Relaxed structures: Pm-3m FeNi3(100) on P4/mbm RbAlF4(001)

2 cells of FeNi3(100) on 1 of RbAlF4(001), with [01-1] along [100]; the film is strained by +2.4% and +2.4% in the plane and −2.6% along its normal. The learned potential PET-MAD placed the film on the substrate, for up to three pairs of terminations. DFT then relaxed up to 6 Å on each side of the interface, with the rest of the substrate held and the rest of the film rigid, and the same atoms of each slab alone.

The interface (6 Al, 24 F, 8 Fe, 24 Ni and 6 Rb atoms), relaxed in r2SCAN+rVV10:
68
Lattice="5.0745 0 0 0 5.0745 0 0 0 46.08" pbc="T T F"
Rb 5.069 2.533 6.607
F 2.532 2.54 7.405
F 5.064 5.07 7.405
F 1.499 1.03 9.173
F 4.051 1.52 9.169
Al 2.531 2.537 9.174
F 1.009 3.552 9.172
F 3.562 4.043 9.184
Al 5.068 5.074 9.174
F 5.071 0.003 10.935
F 2.53 2.534 10.936
Rb 2.537 0 12.322
Rb 0 2.537 12.322
F 0 0 13.676
F 2.537 2.537 13.676
Al 0 0 15.439
F 1.515 1.022 15.439
F 4.053 1.515 15.439
Al 2.537 2.537 15.439
F 1.022 3.559 15.439
F 3.559 4.053 15.439
F 0 0 17.201
F 2.537 2.537 17.201
Rb 2.537 0 18.555
Rb 0 2.537 18.555
F 5.07 0.004 19.913
F 2.546 2.525 19.913
F 1.031 3.561 21.646
F 1.524 1.006 21.672
F 4.043 1.497 21.677
Al 2.537 2.53 21.676
F 3.551 4.053 21.669
Al 0.001 5.066 21.675
F 2.528 2.539 23.439
F 0.006 5.055 23.439
Rb 2.543 0.002 24.23
Ni 2.072 1.089 27.589
Ni 4.609 1.087 27.569
Ni 2.072 3.622 27.583
Ni 4.609 3.625 27.567
Ni 0.799 2.357 29.215
Fe 3.346 2.357 29.174
Fe 0.8 4.892 29.172
Ni 3.344 4.892 29.212
Ni 2.072 1.087 30.918
Ni 4.609 1.087 30.922
Ni 2.072 3.625 30.919
Ni 4.609 3.625 30.923
Ni 0.803 2.356 32.616
Fe 3.341 2.356 32.616
Fe 0.803 4.893 32.616
Ni 3.341 4.893 32.616
Ni 2.072 1.087 34.323
Ni 4.609 1.087 34.323
Ni 2.072 3.625 34.323
Ni 4.609 3.625 34.323
Ni 0.803 2.356 36.029
Fe 3.341 2.356 36.029
Fe 0.803 4.893 36.029
Ni 3.341 4.893 36.029
Ni 2.072 1.087 37.735
Ni 4.609 1.087 37.735
Ni 2.072 3.625 37.735
Ni 4.609 3.625 37.735
Ni 0.803 2.356 39.442
Fe 3.341 2.356 39.442
Fe 0.803 4.893 39.442
Ni 3.341 4.893 39.442

The strained slab of Pm-3m FeNi3(100) alone (8 Fe and 24 Ni atoms), relaxed in r2SCAN+rVV10:
32
Lattice="5.0745 0 0 0 5.0745 0 0 0 25.6" pbc="T T F"
Ni 2.071 1.087 6.901
Ni 4.608 1.087 6.901
Ni 2.071 3.625 6.901
Ni 4.608 3.625 6.901
Ni 0.803 2.356 8.537
Fe 3.34 2.356 8.498
Fe 0.803 4.893 8.498
Ni 3.34 4.893 8.537
Ni 2.071 1.087 10.248
Ni 4.608 1.087 10.248
Ni 2.071 3.625 10.248
Ni 4.608 3.625 10.248
Ni 0.802 2.356 11.947
Fe 3.34 2.356 11.947
Fe 0.802 4.893 11.947
Ni 3.34 4.893 11.947
Ni 2.071 1.087 13.653
Ni 4.608 1.087 13.653
Ni 2.071 3.625 13.653
Ni 4.608 3.625 13.653
Ni 0.802 2.356 15.36
Fe 3.34 2.356 15.36
Fe 0.802 4.893 15.36
Ni 3.34 4.893 15.36
Ni 2.071 1.087 17.066
Ni 4.608 1.087 17.066
Ni 2.071 3.625 17.066
Ni 4.608 3.625 17.066
Ni 0.802 2.356 18.772
Fe 3.34 2.356 18.772
Fe 0.802 4.893 18.772
Ni 3.34 4.893 18.772

The interface (6 Al, 24 F, 8 Fe, 24 Ni and 6 Rb atoms), relaxed in r2SCAN+rVV10:
68
Lattice="5.0745 0 0 0 5.0745 0 0 0 48" pbc="T T F"
Rb 5.069 2.533 7.351
F 2.532 2.54 8.149
F 5.064 5.07 8.149
F 1.499 1.03 9.918
F 4.051 1.52 9.914
Al 2.531 2.537 9.918
F 1.009 3.552 9.917
F 3.562 4.043 9.928
Al 5.068 5.074 9.918
F 5.071 0.003 11.68
F 2.53 2.534 11.68
Rb 2.537 0 13.067
Rb 0 2.537 13.067
F 0 0 14.421
F 2.537 2.537 14.421
Al 0 0 16.183
F 1.515 1.022 16.183
F 4.053 1.515 16.183
Al 2.537 2.537 16.183
F 1.022 3.559 16.183
F 3.559 4.053 16.183
F 0 0 17.946
F 2.537 2.537 17.946
Rb 2.537 0 19.3
Rb 0 2.537 19.3
F 5.069 0.004 20.663
F 2.542 2.532 20.663
F 1.524 1.009 22.423
F 4.043 1.505 22.422
Al 2.535 2.535 22.426
F 1.027 3.564 22.402
F 3.547 4.061 22.422
Al 5.073 5.072 22.426
F 2.528 2.539 24.19
F 0.003 5.066 24.191
Rb 2.539 0.003 24.997
Fe 5.011 2.107 28.649
Fe 2.48 4.674 28.717
Ni 2.477 2.121 28.752
Ni 5.014 4.66 28.751
Ni 1.202 0.86 30.382
Ni 3.751 0.86 30.383
Ni 1.202 3.386 30.378
Ni 3.751 3.385 30.379
Ni 2.477 2.122 32.099
Fe 5.014 2.125 32.097
Fe 2.476 4.657 32.086
Ni 5.014 4.66 32.099
Ni 1.208 0.854 33.797
Ni 3.745 0.854 33.797
Ni 1.208 3.391 33.797
Ni 3.745 3.391 33.797
Ni 2.477 2.123 35.504
Fe 5.014 2.123 35.504
Fe 2.477 4.66 35.504
Ni 5.014 4.66 35.504
Ni 1.208 0.854 37.21
Ni 3.745 0.854 37.21
Ni 1.208 3.391 37.21
Ni 3.745 3.391 37.21
Ni 2.477 2.123 38.916
Fe 5.014 2.123 38.916
Fe 2.477 4.66 38.916
Ni 5.014 4.66 38.916
Ni 1.208 0.854 40.623
Ni 3.745 0.854 40.623
Ni 1.208 3.391 40.623
Ni 3.745 3.391 40.623

The strained slab of Pm-3m FeNi3(100) alone (8 Fe and 24 Ni atoms), relaxed in r2SCAN+rVV10:
32
Lattice="5.0745 0 0 0 5.0745 0 0 0 25.6" pbc="T T F"
Fe 5.013 2.123 6.83
Fe 2.476 4.66 6.83
Ni 2.476 2.123 6.897
Ni 5.013 4.66 6.897
Ni 1.207 0.854 8.527
Ni 3.745 0.854 8.527
Ni 1.207 3.391 8.527
Ni 3.745 3.391 8.527
Ni 2.476 2.123 10.246
Fe 5.013 2.123 10.237
Fe 2.476 4.66 10.237
Ni 5.013 4.66 10.246
Ni 1.207 0.854 11.947
Ni 3.745 0.854 11.947
Ni 1.207 3.391 11.947
Ni 3.745 3.391 11.947
Ni 2.476 2.123 13.653
Fe 5.013 2.123 13.653
Fe 2.476 4.66 13.653
Ni 5.013 4.66 13.653
Ni 1.207 0.854 15.36
Ni 3.745 0.854 15.36
Ni 1.207 3.391 15.36
Ni 3.745 3.391 15.36
Ni 2.476 2.123 17.066
Fe 5.013 2.123 17.066
Fe 2.476 4.66 17.066
Ni 5.013 4.66 17.066
Ni 1.207 0.854 18.772
Ni 3.745 0.854 18.772
Ni 1.207 3.391 18.772
Ni 3.745 3.391 18.772
